Relaxed structures from a DFT study of gaseous SnMe3(O2CH); name: (formato)trimethyltin

They can include metastable forms and fragments. An ion may have rearranged or come apart. Learned potentials proposed many of the starting structures.

The neutral form of SnMe3(O2CH) (4 C, 10 H, 2 O and 1 Sn atoms, singlet), relaxed in ωB97X-D3(BJ):
17
pbc="F F F"
Sn -0.123 -0.151 0.19
C 0.199 -1.731 -1.18
H -0.42 -2.603 -0.921
H -0.042 -1.395 -2.197
H 1.257 -2.03 -1.147
C -1.76 1.141 -0.166
H -1.885 1.294 -1.246
H -1.566 2.113 0.31
H -2.685 0.722 0.259
C -0.004 -0.785 2.214
H -0.032 0.085 2.886
H 0.934 -1.332 2.386
H -0.847 -1.447 2.462
O 0.994 1.369 -1.946
C 1.747 1.546 -1.004
O 1.582 1.014 0.178
H 2.65 2.188 -1.08

The cation of SnMe3(O2CH) (4 C, 10 H, 2 O and 1 Sn atoms, charge +1, doublet), relaxed in ωB97X-D3(BJ):
17
pbc="F F F"
Sn 0.293 -0.267 0.102
C 0.049 -1.662 -1.438
H -0.892 -2.215 -1.317
H 0.054 -1.127 -2.397
H 0.9 -2.357 -1.4
C -2.084 0.682 -0.24
H -1.989 0.843 -1.319
H -1.957 1.546 0.421
H -2.684 -0.164 0.113
C 0.108 -0.209 2.185
H 0.132 0.841 2.508
H 0.968 -0.745 2.614
H -0.828 -0.683 2.507
O 0.77 1.652 -0.674
C 2.022 1.409 -0.597
O 2.383 0.285 -0.155
H 2.755 2.168 -0.913

The anion of SnMe3(O2CH) (4 C, 10 H, 2 O and 1 Sn atoms, charge -1, doublet), relaxed in ωB97X-D3(BJ):
17
pbc="F F F"
Sn 0.12 0.232 0.472
C 0.367 -1.405 -0.919
H -0.43 -2.155 -0.77
H 0.319 -1.02 -1.949
H 1.347 -1.886 -0.776
C -1.869 0.983 0.016
H -1.841 1.543 -0.931
H -2.243 1.65 0.811
H -2.572 0.137 -0.083
C -0.381 -0.97 2.308
H -0.698 -0.314 3.135
H 0.489 -1.563 2.635
H -1.209 -1.657 2.052
O 0.928 1.73 -1.213
C 2.164 1.592 -1.492
O 2.973 0.783 -1.026
H 2.535 2.319 -2.271

The neutral form of SnMe2(O2CH) (3 C, 7 H, 2 O and 1 Sn atoms, doublet), relaxed in ωB97X-D3(BJ):
13
pbc="F F F"
Sn 0.737 -0.35 0.157
C 0.392 0.056 2.24
H 0.277 -0.881 2.801
H -0.537 0.642 2.317
H 1.227 0.634 2.664
C 0.648 1.434 -1.022
H -0.345 1.888 -0.876
H 1.423 2.147 -0.704
H 0.784 1.187 -2.083
O -1.122 -1.214 -0.204
C -1.151 -1.705 -1.414
O -0.203 -1.691 -2.182
H -2.13 -2.146 -1.695

The cation of SnMe2(O2CH) (3 C, 7 H, 2 O and 1 Sn atoms, charge +1, singlet), relaxed in ωB97X-D3(BJ):
13
pbc="F F F"
Sn 0.174 0.11 -0.088
C 0.08 2.148 0.331
H 0.985 2.448 0.879
H -0.813 2.335 0.942
H 0.02 2.71 -0.612
C 1.434 -1.199 -1.11
H 2.44 -1.152 -0.669
H 1.026 -2.214 -1.018
H 1.483 -0.903 -2.168
O -1.811 -0.613 -0.276
C -1.748 -1.097 0.899
O -0.668 -0.939 1.551
H -2.603 -1.636 1.338

The anion of SnMe2(O2CH) (3 C, 7 H, 2 O and 1 Sn atoms, charge -1, singlet), relaxed in ωB97X-D3(BJ):
13
pbc="F F F"
Sn 1.143 -0.587 0.147
C 0.382 0.136 2.099
H 0.274 -0.684 2.831
H -0.6 0.622 1.968
H 1.085 0.878 2.522
C 0.698 1.325 -0.855
H -0.353 1.605 -0.668
H 1.347 2.123 -0.449
H 0.857 1.257 -1.943
O -0.862 -1.387 -0.233
C -1.198 -1.668 -1.44
O -0.545 -1.507 -2.467
H -2.227 -2.113 -1.511
